Relaxed crystal structures

Mo3Se3I (R-3), relaxed in r2SCAN:
{"group": "R-3", "cell": {"a": 10.203, "c": 10.863}, "sites": [["Mo", "18f", 0.013, 0.1591, 0.4011], ["Se", "18f", 0.0277, 0.3897, 0.2635], ["I", "6c", 0, 0, 0.1866]]}

Ti3Mo3Hg (P4/nmm), relaxed in r2SCAN:
{"group": "P4/nmm", "origin": 2, "cell": {"a": 3.195, "c": 22.687}, "sites": [["Hg", "2c", 0.25, 0.25, 0.0466], ["Ti", "2c", 0.25, 0.25, 0.8708], ["Mo", "2c", 0.25, 0.25, 0.1894], ["Ti", "2c", 0.25, 0.25, 0.7407], ["Mo", "2c", 0.25, 0.25, 0.3287], ["Ti", "2c", 0.25, 0.25, 0.6045], ["Mo", "2c", 0.25, 0.25, 0.4685]]}

Nb3Mo3Hg (P4/nmm), relaxed in r2SCAN:
{"group": "P4/nmm", "origin": 2, "cell": {"a": 3.22, "c": 23.583}, "sites": [["Hg", "2c", 0.25, 0.25, 0.0454], ["Nb", "2c", 0.25, 0.25, 0.8702], ["Mo", "2c", 0.25, 0.25, 0.1934], ["Nb", "2c", 0.25, 0.25, 0.7378], ["Mo", "2c", 0.25, 0.25, 0.331], ["Nb", "2c", 0.25, 0.25, 0.6024], ["Mo", "2c", 0.25, 0.25, 0.4684]]}

Mo3N3H (P-3m1), relaxed in r2SCAN:
{"group": "P-3m1", "cell": {"a": 2.874, "c": 18.519}, "sites": [["H", "1a", 0, 0, 0], ["N", "2c", 0, 0, 0.0684], ["Mo", "2d", "1/3", "2/3", 0.1331], ["N", "2c", 0, 0, 0.2076], ["Mo", "2d", "1/3", "2/3", 0.2853], ["N", "2d", "1/3", "2/3", 0.6367], ["Mo", "2d", "1/3", "2/3", 0.4374], ["H", "1b", 0, 0, 0.5]]}

Mo3NH3 (P-3m1), relaxed in r2SCAN:
{"group": "P-3m1", "cell": {"a": 2.917, "c": 16.789}, "sites": [["H", "1a", 0, 0, 0], ["N", "2c", 0, 0, 0.075], ["Mo", "2d", "1/3", "2/3", 0.1435], ["H", "2c", 0, 0, 0.2259], ["Mo", "2d", "1/3", "2/3", 0.7087], ["H", "2c", 0, 0, 0.3608], ["Mo", "2d", "1/3", "2/3", 0.4283], ["H", "1b", 0, 0, 0.5]]}

Mo3NH3 (R-3m), no spin, relaxed in r2SCAN:
{"group": "R-3m", "cell": {"a": 2.923, "c": 49.986}, "sites": [["H", "3a", 0, 0, 0], ["N", "6c", 0, 0, 0.0252], ["Mo", "6c", 0, 0, 0.7145], ["H", "6c", 0, 0, 0.406], ["Mo", "6c", 0, 0, 0.0968], ["H", "6c", 0, 0, 0.453], ["Mo", "6c", 0, 0, 0.809], ["H", "3b", 0, 0, 0.5]]}

Mo3N3H (P321), relaxed in r2SCAN:
{"group": "P321", "cell": {"a": 4.927, "c": 19.269}, "sites": [["H", "1a", 0, 0, 0], ["N", "2c", 0, 0, 0.0666], ["N", "2d", "1/3", "2/3", 0.0667], ["H", "2d", "1/3", "2/3", 0.0139], ["H", "2d", "1/3", "2/3", 0.9238], ["Mo", "6g", 0.323, 0.9929, 0.1316], ["N", "2c", 0, 0, 0.2048], ["N", "2d", "1/3", "2/3", 0.2041], ["N", "2d", "1/3", "2/3", 0.8007], ["Mo", "6g", 0.3347, 0.0002, 0.279], ["N", "6g", 0.6652, -0.001, 0.3531], ["Mo", "6g", 0.3338, 0.0005, 0.426], ["N", "2d", "1/3", "2/3", 0.4999], ["H", "1b", 0, 0, 0.5]]}

Mo3NH3 (R-3m), relaxed in BEEF-vdW:
{"group": "R-3m", "cell": {"a": 2.94, "c": 50.184}, "sites": [["H", "3a", 0, 0, 0], ["N", "6c", 0, 0, 0.0251], ["Mo", "6c", 0, 0, 0.7145], ["H", "6c", 0, 0, 0.406], ["Mo", "6c", 0, 0, 0.0966], ["H", "6c", 0, 0, 0.453], ["Mo", "6c", 0, 0, 0.8091], ["H", "3b", 0, 0, 0.5]]}

Mo3Te3I (R-3), relaxed in r2SCAN:
{"group": "R-3", "cell": {"a": 10.858, "c": 11.175}, "sites": [["Mo", "18f", 0.0107, 0.1478, 0.4026], ["Te", "18f", 0.0252, 0.3863, 0.2688], ["I", "6c", 0, 0, 0.1924]]}

HgMo3Te3 (P63/m), relaxed in BEEF-vdW:
{"group": "P6_3/m", "cell": {"a": 10.981, "c": 4.595}, "sites": [["Mo", "6h", 0.1458, 0.0124, 0.25], ["Te", "6h", 0.2829, 0.3097, 0.25], ["Hg", "2d", "2/3", "1/3", 0.25]]}
